Relaxed crystal structures

UIrGe (Pnma), relaxed in PBE:
{"group": "Pnma", "cell": {"a": 6.751, "b": 4.362, "c": 7.656}, "sites": [["U", "4c", -0.0078, 0.25, 0.7036], ["Ir", "4c", 0.2283, 0.25, 0.0855], ["Ge", "4c", 0.8198, 0.25, 0.0848]]}

U3IrHg5 (P-62m), relaxed in PBE:
{"group": "P-62m", "cell": {"a": 8.708, "c": 3.095}, "sites": [["U", "3f", 0.2923, 0, 0], ["Hg", "3g", 0.6517, 0, 0.5], ["Hg", "2d", "1/3", "2/3", 0.5], ["Ir", "1b", 0, 0, 0.5]]}

UIr3Si2 (P6/mmm), relaxed in PBE:
{"group": "P6/mmm", "cell": {"a": 5.511, "c": 3.746}, "sites": [["U", "1a", 0, 0, 0], ["Ir", "3g", 0.5, 0, 0.5], ["Si", "2c", "1/3", "2/3", 0]]}

UIr2 (Fd-3m), relaxed in PBE:
{"group": "Fd-3m", "origin": 2, "cell": {"a": 7.527}, "sites": [["U", "8a", 0.125, 0.125, 0.125], ["Ir", "16d", 0.5, 0.5, 0.5]]}

Y4UIr (P4/mcc), relaxed in PBE:
{"group": "P4/mcc", "cell": {"a": 7.435, "c": 6.004}, "sites": [["Ir", "2a", 0, 0, 0.25], ["U", "2c", 0.5, 0.5, 0.25], ["Y", "8m", 0.1356, 0.3109, 0]]}

U5IrBi3 (P63/mcm), relaxed in PBE:
{"group": "P6_3/mcm", "cell": {"a": 9.513, "c": 6.055}, "sites": [["U", "4d", "1/3", "2/3", 0], ["U", "6g", 0.249, 0, 0.25], ["Bi", "6g", 0.609, 0, 0.25], ["Ir", "2b", 0, 0, 0]]}

U5IrSb3 (P63/mcm), relaxed in PBE:
{"group": "P6_3/mcm", "cell": {"a": 9.274, "c": 5.983}, "sites": [["U", "4d", "1/3", "2/3", 0], ["U", "6g", 0.2561, 0, 0.25], ["Sb", "6g", 0.6098, 0, 0.25], ["Ir", "2b", 0, 0, 0]]}

U5IrTe3 (P63/mcm), relaxed in PBE:
{"group": "P6_3/mcm", "cell": {"a": 9.247, "c": 5.954}, "sites": [["U", "4d", "1/3", "2/3", 0], ["U", "6g", 0.2577, 0, 0.25], ["Te", "6g", 0.6118, 0, 0.25], ["Ir", "2b", 0, 0, 0]]}

U3Ir3Sb4 (I-43d), relaxed in PBE:
{"group": "I-43d", "cell": {"a": 9.632}, "sites": [["U", "12a", 0.375, 0, 0.25], ["Ir", "12b", 0.875, 0, 0.25], ["Sb", "16c", 0.0879, 0.0879, 0.0879]]}
